Relaxed structures: R-3c CaCO3(10-14) on P42/mbc SeO2(100)

1 cell of CaCO3(10-14) on 1 of SeO2(100), with [1-210] along [001]; the film is strained by +2.5% and +1.1% in the plane and +0.0% along its normal. The learned potential PET-MAD placed the film on the substrate, for up to three pairs of terminations. DFT then relaxed up to 6 Å on each side of the interface, with the rest of the substrate held and the rest of the film rigid, and the same atoms of each slab alone.

The strained slab of R-3c CaCO3(10-14) alone (12 C, 12 Ca and 36 O atoms), relaxed in r2SCAN+rVV10:
60
Lattice="5.0592 0 0 0 8.2437 0 0 0 30.24" pbc="T T F"
O 2.517 0.886 6.953
O 3.893 5.003 6.956
C 3.195 1.728 7.61
O 4.497 1.736 7.57
C 3.216 5.849 7.609
O 1.914 5.858 7.568
Ca 0.662 3.808 7.697
Ca 0.692 7.93 7.696
O 2.595 2.616 8.357
O 3.816 6.739 8.353
O 0.039 4.106 9.883
O 1.317 8.225 9.882
C 0.67 0.813 10.627
O 4.444 0.819 10.618
Ca 3.194 2.872 10.589
C 0.687 4.937 10.628
O 1.973 4.941 10.618
Ca 3.222 6.993 10.588
O 1.321 1.635 11.375
O 0.038 5.76 11.375
O 3.889 3.195 12.798
O 2.537 7.318 12.8
Ca 0.682 1.883 13.613
O 1.931 3.946 13.609
C 3.226 3.949 13.613
Ca 0.68 6.011 13.614
C 3.193 8.068 13.616
O 4.485 8.069 13.616
O 2.535 0.575 14.429
O 3.882 4.708 14.426
O 0.007 2.267 15.814
O 1.359 6.388 15.813
Ca 3.21 0.96 16.628
C 0.664 3.018 16.63
O 1.955 3.018 16.63
Ca 3.211 5.076 16.628
C 0.697 7.142 16.628
O 4.461 7.139 16.623
O 0.006 3.768 17.443
O 1.352 7.901 17.44
O 3.851 1.205 18.872
O 2.569 5.327 18.871
O 1.917 2.018 19.631
C 3.202 2.022 19.622
C 3.219 6.145 19.62
O 4.504 6.141 19.629
Ca 0.693 4.088 19.659
Ca 0.667 8.209 19.659
O 3.849 2.853 20.368
O 2.573 6.976 20.365
O 0.075 0.219 21.902
O 1.297 4.349 21.895
C 0.677 1.11 22.643
Ca 3.23 3.152 22.555
C 0.693 5.233 22.642
Ca 3.194 7.271 22.552
O 1.978 1.101 22.683
O 4.451 5.223 22.678
O 0.002 1.959 23.292
O 1.367 6.075 23.302
